Relaxed crystal structures

BaSiAs2 (I-42d), relaxed in r2SCAN:
{"group": "I-42d", "cell": {"a": 7.346, "c": 8.063}, "sites": [["Ba", "4a", 0, 0, 0], ["Si", "4b", 0, 0, 0.5], ["As", "8d", 0.3495, 0.25, 0.125]]}
